Relaxed crystal structures

Mg3MnNi2 (Fd-3m), relaxed in r2SCAN:
{"group": "Fd-3m", "origin": 2, "cell": {"a": 11.458}, "sites": [["Mg", "48f", 0.4255, 0.125, 0.125], ["Mn", "16c", 0, 0, 0], ["Ni", "32e", 0.2048, 0.2048, 0.2048]]}

MnCoB2 (P21/m), relaxed in r2SCAN:
{"group": "P2_1/m", "cell": {"a": 5.358, "b": 2.991, "c": 4.008, "beta": 90.99}, "sites": [["Mn", "2e", 0.173, 0.25, 0.1195], ["Co", "2e", 0.6821, 0.25, 0.373], ["B", "2e", 0.0366, 0.25, 0.6132], ["B", "2e", 0.5323, 0.25, 0.8768]]}

LiMnCoAs (F-43m), relaxed in r2SCAN:
{"group": "F-43m", "cell": {"a": 5.762}, "sites": [["Mn", "4a", 0, 0, 0], ["As", "4b", 0.5, 0.5, 0.5], ["Co", "4c", 0.25, 0.25, 0.25], ["Li", "4d", 0.75, 0.75, 0.75]]}

LiMnPtSi (F-43m), relaxed in r2SCAN:
{"group": "F-43m", "cell": {"a": 5.994}, "sites": [["Mn", "4a", 0, 0, 0], ["Si", "4b", 0.5, 0.5, 0.5], ["Pt", "4c", 0.25, 0.25, 0.25], ["Li", "4d", 0.75, 0.75, 0.75]]}

LiMnNiSi (P-3m1), relaxed in r2SCAN:
{"group": "P-3m1", "cell": {"a": 3.992, "c": 8.021}, "sites": [["Ni", "2c", 0, 0, 0.3211], ["Si", "2d", "1/3", "2/3", 0.2626], ["Mn", "2d", "1/3", "2/3", 0.5807], ["Li", "2d", "1/3", "2/3", 0.9067]]}

LiMnNiSi (P4/nmm), relaxed in r2SCAN:
{"group": "P4/nmm", "origin": 2, "cell": {"a": 4.006, "c": 5.808}, "sites": [["Mn", "2a", 0.75, 0.25, 0], ["Ni", "2b", 0.75, 0.25, 0.5], ["Si", "2c", 0.25, 0.25, 0.2799], ["Li", "2c", 0.25, 0.25, 0.7273]]}
